Relaxed crystal structures

Ca2(C2O4)Cl2·2H2O (C2/m), relaxed in r2SCAN+rVV10:
{"group": "C2/m", "cell": {"a": 9.754, "b": 7.307, "c": 6.856, "beta": 131.1}, "sites": [["Ca", "4i", 0.1372, 0, 0.8882], ["H", "8j", 0.0903, 0.273, 0.5272], ["C", "4g", 0, 0.3938, 0], ["O", "4h", 0, 0.1899, 0.5], ["O", "8j", 0.111, 0.3169, 0.9915], ["Cl", "4i", 0.2378, 0, 0.3847]]}

CaSiO2(OH)2 (Cc), relaxed in r2SCAN+rVV10:
{"group": "Cc", "cell": {"a": 6.276, "b": 9.912, "c": 5.845, "beta": 121.91}, "sites": [["Ca", "4a", 0.5, 0.8877, 0], ["Si", "4a", 0.0026, 0.8805, 0.0065], ["O", "4a", 0.9774, 0.8222, 0.2592], ["O", "4a", 0.7289, 0.9288, 0.7702], ["O", "4a", 0.0975, 0.7502, 0.9017], ["O", "4a", 0.2155, 0.995, 0.1135], ["H", "4a", 0.0725, 0.8901, 0.4134], ["H", "4a", 0.1522, 0.6748, 0.0419]]}

NaCaSiO3(OH) (P21), relaxed in r2SCAN+rVV10:
{"group": "P2_1", "cell": {"a": 5.697, "b": 7.012, "c": 5.377, "beta": 121.38}, "sites": [["Ca", "2a", -0.0067, 0, -0.0103], ["Na", "2a", 0.2588, 0.2513, 0.6198], ["Si", "2a", 0.6259, 0.2403, 0.2818], ["O", "2a", 0.2953, 0.2472, 0.0606], ["O", "2a", 0.8003, 0.2494, 0.123], ["O", "2a", 0.7118, 0.0582, 0.4993], ["O", "2a", 0.7055, 0.4372, 0.4937], ["H", "2a", 0.5353, 0.4839, 0.4965]]}

CaSiO2(OH)2 (Fdd2), relaxed in r2SCAN+rVV10:
{"group": "Fdd2", "cell": {"a": 6.184, "b": 11.755, "c": 8.525}, "sites": [["Ca", "8a", 0, 0, 0.495], ["Si", "8a", 0, 0, -0.0448], ["O", "16b", 0.8547, 0.0807, 0.0798], ["O", "16b", 0.1782, 0.0693, 0.8589], ["H", "16b", 0.8183, 0.05, 0.1849]]}

CaSiO(OH)3Cl (P3), relaxed in r2SCAN+rVV10:
{"group": "P3", "cell": {"a": 5.306, "c": 4.561}, "sites": [["Ca", "1a", 0, 0, 0], ["Si", "1b", "1/3", "2/3", 0.2646], ["O", "1b", "1/3", "2/3", 0.9226], ["O", "3d", 0.661, 0.7569, 0.3894], ["H", "3d", 0.659, 0.618, 0.5323], ["Cl", "1c", "2/3", "1/3", 0.8482]]}

CaSiO(OH)3Cl (P1), relaxed in r2SCAN+rVV10:
{"group": "P1", "cell": {"a": 4.55, "b": 4.994, "c": 5.846, "alpha": 105.27, "beta": 79.17, "gamma": 108.91}, "sites": [["Ca", "1a", 0, 0, 0], ["Si", "1a", 0.3924, 0.7863, 0.3371], ["O", "1a", 0.4244, 0.9317, 1.121], ["O", "1a", 0.7491, 0.7747, 0.345], ["O", "1a", 0.2962, 0.9694, 0.6055], ["O", "1a", 0.1441, 0.4535, 0.313], ["H", "1a", 0.7873, 0.5918, 0.3345], ["H", "1a", 0.4839, 0.1204, 0.6651], ["H", "1a", 1.0814, 0.3989, 0.4694], ["Cl", "1a", 0.8549, 0.4061, 0.8138]]}

CaSiO2(OH)2 (I4cm), relaxed in r2SCAN+rVV10:
{"group": "I4cm", "cell": {"a": 6.088, "c": 8.923}, "sites": [["Ca", "4a", 0, 0, 0.97], ["Si", "4b", 0.5, 0, -0.0157], ["O", "8c", 0.1526, 0.6526, 0.8799], ["O", "8c", 0.1517, 0.6517, 0.5989], ["H", "8c", 0.1389, 0.6389, 0.7142]]}

CaSiO2(OH)2 (Fdd2), relaxed in r2SCAN+rVV10:
{"group": "Fdd2", "cell": {"a": 9.851, "b": 9.911, "c": 6.295}, "sites": [["Ca", "8a", 0, 0, 0.52], ["Si", "8a", 0, 0, -0.0046], ["O", "16b", 0.1232, 0.9491, 0.1585], ["O", "16b", 0.0542, 0.1228, 0.8519], ["H", "16b", 0.2017, 0.0177, 0.1405]]}
